Relaxed point defects in MgZnS2 (P-4m2)

Each is one defect in a periodic cell, named by the atoms that it adds and removes. Nearby atoms may have rearranged, and its site needn't be the most stable one. Unless it was free, the lattice is the bulk crystal's, which may come from another functional.

One interstitial Ni atom (Mg12NiS24Zn12, charge +4, atomic moments summing to 3.2 μB), relaxed in r2SCAN:
49
Lattice="-3.8998 -7.7996 -5.548 3.8998 -7.7996 5.548 -7.7996 3.8998 5.548" pbc="T T T"
Zn -6.005 -5.872 -2.678
Zn -1.914 -5.866 -2.602
S -1.975 -11.695 -1.457
S -5.816 -7.821 -1.499
S -5.757 -3.922 -1.492
S -1.932 -7.829 -1.436
S -1.9 -3.892 -1.446
Mg -0.126 -11.555 0.029
Mg -7.736 -7.825 0.013
Mg -3.891 -7.811 -0.007
Mg -0.006 -7.774 0.027
Mg -7.622 -4.034 0.014
Mg -3.836 -3.936 0.002
Mg -0.092 -0.158 0.015
S 0.159 -13.659 1.37
S -3.888 -1.958 1.418
S -7.889 -1.944 1.362
S -3.863 -9.744 1.466
S 0.015 -9.693 1.52
S -7.767 -5.907 1.501
S -3.876 -5.878 1.486
S 0.011 -5.844 1.509
S 0.016 -2.019 1.508
Zn -5.831 -9.752 2.626
Zn -5.816 -5.638 2.653
Zn -1.954 -1.983 2.747
Zn -1.94 -9.731 2.783
Zn 1.948 -9.739 2.808
Zn -9.734 -5.861 2.779
Zn -1.923 -5.821 2.781
Zn -5.601 -1.954 2.917
S -1.92 -7.779 4.082
S 1.953 -7.786 4.096
S -5.859 -3.888 4.121
S -1.983 -3.891 4.098
S -5.812 -0.008 4.119
S -5.807 -11.564 4.229
S -5.838 -7.944 4.24
Mg 0.018 -7.787 5.53
Mg -0.028 -3.866 5.519
Ni -5.817 -9.751 5.579
Mg -3.764 -7.634 5.581
Mg -3.895 -3.869 5.577
Mg -7.768 -0.032 5.557
S 0.005 -5.819 6.992
S -3.901 -1.941 7.029
S -3.885 -5.775 7.08
Zn -1.923 -6.052 8.206
Zn -5.837 -1.94 8.328

One interstitial Ni atom (Mg12NiS24Zn12), relaxed in r2SCAN:
49
Lattice="-3.8998 -7.7996 -5.548 3.8998 -7.7996 5.548 -7.7996 3.8998 5.548" pbc="T T T"
Zn -2.087 -9.797 -2.774
Zn -5.882 -5.844 -2.82
Zn -2.046 -5.83 -2.812
S -1.976 -11.714 -1.487
S -5.905 -7.791 -1.493
S -5.839 -3.889 -1.518
S -1.973 -3.894 -1.51
S -2.03 -7.75 -1.358
Mg -7.81 -3.905 -0.135
Mg -0.027 -11.673 -0.036
Mg -4.001 -7.78 0.012
Mg -0.016 -7.788 -0.01
Mg -11.677 -3.916 -0.005
Mg -3.913 -3.909 -0.034
Mg -0.046 -3.923 -0.033
S -0.054 -13.634 1.395
S -3.921 -9.743 1.43
S -0.009 -9.74 1.429
S -7.75 -5.803 1.399
S -0.005 -5.847 1.447
S -7.79 -2.017 1.429
S -3.925 -1.954 1.416
S -0.087 -1.982 1.424
S -3.908 -5.833 1.456
Ni -8.495 -4.008 2.485
Zn -5.865 -9.734 2.743
Zn -1.958 -9.728 2.73
Zn -1.953 -5.852 2.761
Zn -5.842 -5.84 2.777
Zn -2.009 -1.967 2.767
Zn -5.845 -1.949 2.757
S -5.882 -11.706 4.017
S -5.865 -7.804 4.083
S -1.971 -7.803 4.073
S 1.958 -7.805 4.083
S -5.846 -3.886 4.099
S -1.969 -3.907 4.09
S -5.888 0.001 4.074
Mg -3.92 -7.842 5.534
Mg -0.01 -7.802 5.512
Mg -0.016 -3.895 5.53
Mg -3.946 0.025 5.525
Mg -3.903 -3.898 5.555
S -3.924 -5.876 6.963
S -0.033 -5.855 6.968
S -3.915 -1.926 6.981
Zn -1.982 -5.868 8.275
Zn -5.86 -5.834 8.29
Zn -5.857 -1.972 8.3

One interstitial Ni atom (Mg12NiS24Zn12, charge +1, atomic moments summing to 0.9 μB), loosely relaxed in r2SCAN:
49
Lattice="-3.8998 -7.7996 -5.548 3.8998 -7.7996 5.548 -7.7996 3.8998 5.548" pbc="T T T"
Zn -2.085 -9.864 -2.831
Zn -5.893 -5.852 -2.828
Zn -2.085 -5.74 -2.838
S -1.979 -11.713 -1.477
S -5.888 -7.784 -1.488
S -5.827 -3.906 -1.518
S -1.977 -3.887 -1.484
S -1.988 -7.797 -1.371
Mg -7.808 -3.901 -0.192
Mg -0.029 -11.681 -0.035
Mg -4.011 -7.795 0.036
Mg -3.923 -3.901 -0.014
Mg -0.039 -3.915 -0.021
Mg 0.011 -7.791 0.075
S -0.055 -13.654 1.388
S -3.916 -9.758 1.429
S -0.01 -9.766 1.445
S -7.786 -5.796 1.433
S -7.788 -2.01 1.434
S -0.075 -1.955 1.424
S -3.921 -1.947 1.423
S -3.907 -5.839 1.452
S -0.016 -5.827 1.464
Ni -8.39 -3.904 2.529
Zn -5.872 -9.753 2.719
Zn -1.961 -9.741 2.735
Zn -5.801 -5.868 2.801
Zn -1.959 -5.852 2.781
Zn -2.01 -1.962 2.777
Zn -5.798 -1.933 2.788
S -5.893 -11.711 4.014
S -5.878 -7.825 4.07
S -1.967 -7.815 4.069
S 1.94 -7.805 4.066
S -5.878 -3.897 4.095
S -1.984 -3.901 4.089
S -5.892 0.016 4.071
Mg -3.923 -7.811 5.488
Mg -0.01 -7.801 5.51
Mg -0.033 -3.906 5.528
Mg -3.944 -0.001 5.493
Mg -3.914 -3.898 5.557
S -3.936 -5.885 6.954
S -0.035 -5.859 6.968
S -3.928 -1.919 6.974
Zn -1.988 -5.864 8.252
Zn -5.86 -5.834 8.291
Zn -5.858 -1.967 8.304
Mg -3.908 -3.915 11.053

One interstitial Ni atom (Mg12NiS24Zn12, charge +3, atomic moments summing to 2.5 μB), relaxed in r2SCAN:
49
Lattice="-3.8998 -7.7996 -5.548 3.8998 -7.7996 5.548 -7.7996 3.8998 5.548" pbc="T T T"
Zn -1.958 -9.753 -2.752
Zn -6.017 -5.876 -2.636
Zn -1.914 -5.86 -2.595
S -1.981 -11.7 -1.473
S -5.812 -7.824 -1.481
S -5.75 -3.917 -1.485
S -1.933 -7.821 -1.436
S -1.902 -3.891 -1.446
Mg -0.141 -11.561 0.016
Mg -7.736 -7.823 0.012
Mg -3.885 -7.805 0.008
Mg -7.618 -4.031 0.01
Mg -3.829 -3.939 0.018
Mg 0.014 -3.923 0.042
Mg -0.106 -0.142 0.002
Mg -0.019 -7.774 0.053
S 0.162 -13.654 1.354
S -3.88 -1.954 1.422
S -7.885 -1.946 1.361
S -3.867 -9.749 1.461
S 0.014 -9.715 1.496
S -7.777 -5.902 1.504
S -3.868 -5.879 1.491
S 0.006 -5.844 1.48
S 0.018 -1.985 1.485
Zn -5.83 -9.736 2.618
Zn -5.808 -5.634 2.638
Zn -1.934 -9.728 2.782
Zn 1.93 -9.743 2.815
Zn -1.905 -5.825 2.808
Zn 1.941 -5.842 2.776
Zn -1.935 -1.985 2.763
Zn -5.592 -1.96 2.915
S -1.91 -7.792 4.082
S 1.946 -7.786 4.081
S -5.867 -3.894 4.124
S -1.976 -3.886 4.102
S -5.823 -0.013 4.127
S -5.805 -11.56 4.222
S -5.835 -7.937 4.243
Mg 0.023 -7.795 5.529
Mg -0.024 -3.864 5.517
Ni -5.818 -9.751 5.575
Mg -3.75 -7.642 5.568
Mg -3.884 -3.871 5.568
S 0.02 -5.822 6.99
S -3.903 -1.94 7.025
S -3.887 -5.784 7.075
Zn -1.913 -6.078 8.186

One interstitial O atom (Mg12OS24Zn12, charge -2), relaxed in r2SCAN:
49
Lattice="-3.8998 -7.7996 -5.548 3.8998 -7.7996 5.548 -7.7996 3.8998 5.548" pbc="T T T"
Zn -5.954 -5.742 -2.729
S -1.94 -11.593 -1.559
S -5.841 -7.792 -1.5
S -2.015 -3.986 -1.53
S -1.93 -7.768 -1.29
S -6.023 -3.859 -1.335
Mg -3.825 -11.682 -0.058
Mg -0.054 -11.621 -0.057
Mg -0.082 -3.963 -0.082
Mg -3.944 -3.899 -0.06
Mg -7.778 -7.775 -0.035
Mg -3.915 -7.758 0.006
Mg 0.03 -7.809 0.055
Mg -11.403 -3.873 0.194
Mg -8.153 -3.849 0.207
O -9.782 -3.842 1.266
S -0.226 -13.473 1.438
S -3.871 -9.727 1.412
S -7.612 -5.93 1.449
S -0.138 -2.103 1.408
S -3.9 -1.954 1.43
S 0.014 -9.738 1.511
S 0.073 -5.852 1.464
S -3.849 -5.812 1.471
S -7.652 -1.776 1.463
Zn -9.746 -5.449 2.46
Zn -9.794 -2.239 2.473
Zn -5.841 -9.726 2.683
Zn -1.878 -5.816 2.742
Zn -1.961 -9.79 2.81
Zn -5.773 -5.857 2.807
Zn -1.968 -1.974 2.752
Zn -5.807 -1.896 2.785
Zn 1.967 -9.764 2.867
S -5.862 -11.685 3.848
S -5.819 -7.821 4.106
S -1.877 -7.771 4.055
S -5.841 -3.875 4.097
S -1.952 -3.901 4.124
S -5.848 0.055 4.101
S 2.096 -7.789 4.151
Mg -3.836 -7.763 5.497
Mg 0.097 -7.806 5.514
Mg -3.907 -3.881 5.558
S -0.035 -5.851 6.94
S -3.961 -5.84 6.954
S -3.909 -1.917 6.953
Zn -1.991 -5.846 8.224
Zn -5.793 -1.92 8.399

One interstitial O atom (Mg12OS24Zn12), loosely relaxed in r2SCAN:
49
Lattice="-3.8998 -7.7996 -5.548 3.8998 -7.7996 5.548 -7.7996 3.8998 5.548" pbc="T T T"
Mg -3.911 -7.767 -5.305
Zn -1.936 -9.734 -2.724
Zn -5.907 -5.77 -2.689
Zn -1.957 -5.793 -2.719
S -1.917 -11.696 -1.431
S -5.871 -7.764 -1.434
S -1.927 -7.764 -1.434
S -1.958 -3.854 -1.391
S -5.906 -3.855 -1.335
O -9.865 -3.861 -0.319
Mg -3.882 -11.689 -0.018
Mg 0.012 -11.679 0.047
Mg 0.006 -7.793 0.038
Mg -7.822 -7.737 -0.004
Mg -3.892 -7.736 -0.024
Mg -7.928 -3.859 0.133
Mg -3.918 -3.874 0.053
Mg -0.013 -3.873 0.06
S -3.854 -9.701 1.384
S 0.007 -9.731 1.51
S -7.794 -5.848 1.505
S -3.892 -5.834 1.493
S 0.024 -5.845 1.491
S -7.801 -1.885 1.53
S -3.915 -1.918 1.495
S -0.045 -13.557 1.576
S -0.027 -1.979 1.575
Zn -5.854 -9.61 2.62
Zn -1.967 -9.765 2.811
Zn 1.972 -9.735 2.808
Zn -5.845 -5.851 2.797
Zn -1.932 -5.841 2.793
Zn -5.857 -1.919 2.826
Zn -1.988 -1.944 2.837
S -5.524 -11.694 3.623
S -5.852 -7.821 4.105
S -1.911 -7.795 4.098
S 2.092 -7.784 4.128
S -5.862 -3.894 4.102
S -1.964 -3.903 4.133
S -5.882 0.057 4.117
Mg -3.879 -7.83 5.52
Mg 0.075 -7.821 5.511
Mg -3.922 -3.891 5.554
S -3.948 -5.875 6.946
S 0.04 -5.868 6.943
S -3.931 -1.908 6.951
Zn -1.968 -5.973 8.16
Zn -5.816 -1.936 8.347

One interstitial O atom (Mg12OS24Zn12, charge +2), relaxed in r2SCAN:
49
Lattice="-3.8998 -7.7996 -5.548 3.8998 -7.7996 5.548 -7.7996 3.8998 5.548" pbc="T T T"
Zn -5.771 -5.794 -2.809
S -1.941 -3.935 -1.65
S -5.806 -3.866 -1.495
S -1.93 -11.667 -1.423
S -1.917 -7.713 -1.397
S -5.767 -7.558 -1.219
Mg -3.827 -3.942 -0.15
Mg -7.74 -3.875 -0.044
Mg -7.798 -7.724 0.113
Mg 0.042 -7.69 0.097
Mg -3.784 -11.664 0.168
Mg -3.778 -7.67 0.191
O -0.394 -1.901 0.532
S -3.511 -1.886 1.186
S 0.014 -13.799 1.389
S 0.002 -9.734 1.39
S 0.055 -5.633 1.401
S -7.725 -1.927 1.403
S -3.847 -9.676 1.509
S -7.725 -5.756 1.505
S -3.809 -5.68 1.539
S -1.535 -2.48 1.51
Zn -9.727 -1.985 2.647
Zn -5.787 -9.709 2.825
Zn -1.873 -9.7 2.777
Zn -5.752 -5.829 2.811
Zn -1.839 -5.748 2.777
Zn -6.172 -1.923 3.055
Zn -9.204 -5.787 3.203
Zn -1.785 -1.841 3.705
S 1.981 -7.718 3.903
S -5.794 -11.707 4.077
S -5.803 -7.762 4.125
S -1.872 -7.731 4.05
S -5.815 -3.869 4.148
S -5.743 0.063 4.077
S -1.91 -3.961 4.375
Mg -7.81 0.121 5.322
Mg 0.119 -7.614 5.379
Mg -3.812 -7.742 5.51
Mg -7.742 -7.86 5.584
Mg -3.932 -3.874 5.696
S -3.863 -5.865 7.02
S 0.089 -5.87 7.031
S -3.817 -1.877 7.032
Zn -5.859 -5.829 8.236
Zn -5.797 -1.843 8.236
Zn -1.896 -5.798 8.254
Mg -3.927 -3.964 10.923

One interstitial O atom (Mg12OS24Zn12, charge +4), loosely relaxed in r2SCAN:
49
Lattice="-3.8998 -7.7996 -5.548 3.8998 -7.7996 5.548 -7.7996 3.8998 5.548" pbc="T T T"
Zn -6.206 -5.88 -2.51
S -5.836 -7.812 -1.38
S -5.797 -3.928 -1.45
S -1.916 -3.897 -1.421
S -1.85 -7.868 -1.277
S -1.6 -12.021 -1.08
Mg -7.736 -3.988 -0.013
Mg -3.851 -3.947 0.006
Mg -3.931 -7.869 0.085
Mg 0.021 -3.823 0.076
Mg -3.873 -11.799 0.171
Mg 0.032 -7.577 0.418
O 0.041 -13.067 1.312
S -0.057 -9.781 1.34
S -3.924 -9.804 1.516
S -3.791 -5.889 1.487
S -7.759 -2.125 1.534
S -3.931 -2.073 1.549
S -0.092 -1.796 1.467
S -7.781 -5.945 1.623
S 0.001 -5.612 1.687
Zn -9.839 -5.242 2.396
Zn -5.689 -5.347 2.456
Zn -5.857 -10.038 2.726
Zn -1.947 -9.78 2.737
Zn -5.821 -2.011 2.887
Zn -2.029 -1.96 2.874
Zn -1.937 -5.85 2.996
Zn -9.324 -1.956 3.138
S 1.745 -7.956 4.018
S -5.774 -11.896 4.107
S -2.08 -7.886 4.126
S -1.867 -3.878 4.2
S -5.838 -0.103 4.197
S -5.94 -4.037 4.275
S -6.176 -8.191 4.429
Mg -7.758 -6.177 4.435
S -7.797 -9.254 5.392
Mg -0.123 -7.969 5.58
Mg -3.835 -4.033 5.605
Mg -3.888 -0.14 5.628
Mg -3.932 -7.948 5.689
S -3.909 -5.972 7.037
S -0.019 -6.009 7.015
S -3.913 -2.082 7.058
Zn -5.93 -5.972 8.178
Zn -1.963 -6.055 8.323
Zn -5.827 -2.114 8.341
Mg -4.002 -4.198 10.687

One interstitial O atom (Mg12OS24Zn12, charge -1, atomic moments summing to 0.8 μB), loosely relaxed in r2SCAN:
49
Lattice="-3.8998 -7.7996 -5.548 3.8998 -7.7996 5.548 -7.7996 3.8998 5.548" pbc="T T T"
Zn -5.937 -5.751 -2.732
S -1.934 -11.566 -1.564
S -5.841 -7.778 -1.493
S -1.992 -3.983 -1.536
S -1.936 -7.78 -1.28
S -6.006 -3.869 -1.349
Mg -3.836 -11.661 -0.061
Mg -3.938 -3.906 -0.064
Mg -3.93 -7.756 0.027
Mg 0.034 -7.79 0.074
Mg -11.424 -3.84 0.14
Mg -8.13 -3.902 0.159
O -9.786 -3.87 1.312
S -0.171 -13.481 1.435
S -3.869 -9.726 1.417
S -7.658 -5.939 1.445
S -3.892 -1.952 1.424
S -0.102 -2.034 1.402
S 0.009 -9.728 1.516
S -3.868 -5.806 1.475
S 0.059 -5.824 1.473
S -7.712 -1.854 1.462
Zn -9.733 -5.533 2.552
Zn -9.812 -2.214 2.566
Zn -5.841 -9.718 2.674
Zn -1.966 -9.778 2.816
Zn 1.974 -9.749 2.836
Zn -5.792 -5.85 2.807
Zn -1.898 -5.815 2.756
Zn -5.81 -1.931 2.787
Zn -1.966 -1.947 2.773
S -5.856 -11.685 3.853
S -5.83 -7.819 4.093
S -1.894 -7.77 4.069
S 2.088 -7.781 4.144
S -5.849 -3.882 4.1
S -1.947 -3.882 4.11
S -5.848 0.046 4.06
Mg -3.862 -7.788 5.497
Mg 0.089 -7.797 5.506
Mg -7.832 -7.696 5.492
Mg -3.9 -3.891 5.55
Mg -7.846 -0.048 5.462
Mg -3.895 0.001 5.496
S -3.944 -5.859 6.947
S 0 -5.835 6.926
S -3.914 -1.926 6.952
Zn -1.965 -5.839 8.197
Zn -5.797 -1.915 8.383

One interstitial O atom (Mg12OS24Zn12, charge +1, atomic moments summing to 0.7 μB), loosely relaxed in r2SCAN:
49
Lattice="-3.8998 -7.7996 -5.548 3.8998 -7.7996 5.548 -7.7996 3.8998 5.548" pbc="T T T"
Mg -3.878 -7.759 -5.279
Zn -1.942 -9.748 -2.691
Zn -5.915 -5.821 -2.717
Zn -1.963 -5.782 -2.674
S -1.902 -11.703 -1.415
S -5.877 -7.78 -1.449
S -1.917 -7.768 -1.426
S -6.084 -3.867 -1.39
S -2.013 -3.847 -1.364
O -9.795 -3.868 -0.441
Mg -7.803 -7.752 0.008
Mg -3.896 -7.731 -0.047
Mg -4.024 -3.876 0.023
Mg 0.013 -11.67 0.068
Mg 0.006 -7.792 0.059
Mg -0.048 -3.879 0.069
Mg -7.892 -3.87 0.304
S -3.848 -9.707 1.367
S 0.015 -9.733 1.532
S -3.912 -5.831 1.467
S 0.04 -5.841 1.5
S -3.935 -1.921 1.465
S -0.028 -13.559 1.587
S -7.785 -5.891 1.556
S -0.005 -1.97 1.566
S -7.813 -1.851 1.567
Zn -5.807 -9.46 2.573
Zn -1.97 -9.732 2.795
Zn 1.972 -9.739 2.836
Zn -5.811 -5.828 2.831
Zn -1.941 -5.829 2.758
Zn -5.84 -1.929 2.834
Zn -1.997 -1.947 2.799
S -5.667 -11.683 3.523
S -5.829 -7.796 4.145
S -1.909 -7.783 4.084
S 2.146 -7.784 4.137
S -5.859 -3.881 4.124
S -1.964 -3.899 4.099
S -5.882 0.033 4.152
Mg -3.844 -7.807 5.541
Mg 0.092 -7.835 5.474
Mg -3.899 -3.886 5.539
Mg 0.008 -3.893 5.494
S 0.039 -5.878 6.916
S -3.918 -5.846 6.988
S -3.899 -1.923 6.98
Zn -1.918 -6.12 8.115
Zn -5.811 -1.932 8.365

One interstitial O atom (Mg12OS24Zn12, charge +3, atomic moments summing to 0.7 μB), loosely relaxed in r2SCAN:
49
Lattice="-3.8998 -7.7996 -5.548 3.8998 -7.7996 5.548 -7.7996 3.8998 5.548" pbc="T T T"
Zn -6.12 -5.827 -2.609
S -5.849 -7.77 -1.391
S -5.823 -3.897 -1.419
S -1.928 -3.917 -1.419
S -1.833 -7.886 -1.296
S -1.71 -12.166 -1.007
Mg -7.74 -3.978 0.032
Mg -3.884 -3.918 0.025
S -0.279 -13.157 0.129
Mg -3.915 -7.835 0.053
Mg 0.016 -3.822 0.078
Mg 0.11 -7.651 0.32
S -0.048 -9.823 1.362
S -3.749 -5.864 1.438
S -3.885 -9.779 1.472
S -7.769 -2.03 1.48
S -3.905 -2.026 1.536
S -0.076 -1.804 1.482
O -0.646 -13.487 1.574
S -7.768 -5.934 1.611
S 0.049 -5.678 1.621
Zn -9.792 -5.278 2.38
Zn -5.812 -9.804 2.775
Zn -1.951 -9.769 2.768
Zn -5.565 -5.866 2.751
Zn -5.823 -2.033 2.842
Zn -1.914 -5.855 2.907
Zn -2.027 -1.925 2.89
Zn -9.221 -1.977 3.182
S 1.795 -7.985 4.023
S -5.777 -11.77 4.101
S -5.82 -7.814 4.057
S -1.975 -7.845 4.098
S -5.898 -4.015 4.18
S -1.891 -3.885 4.16
S -5.866 -0.089 4.178
Mg -7.755 -6.418 4.504
Mg -3.907 -7.851 5.572
Mg -0.081 -7.919 5.594
Mg -3.868 -3.974 5.576
Mg -3.914 -0.082 5.609
Mg -0.092 -3.993 5.753
S -3.897 -5.92 7.021
S -0.09 -5.986 7.053
S -3.871 -2.031 7.05
Zn -5.893 -5.998 8.177
Zn -5.787 -2.189 8.283
Zn -1.997 -5.981 8.372
Mg -3.966 -4.149 10.744
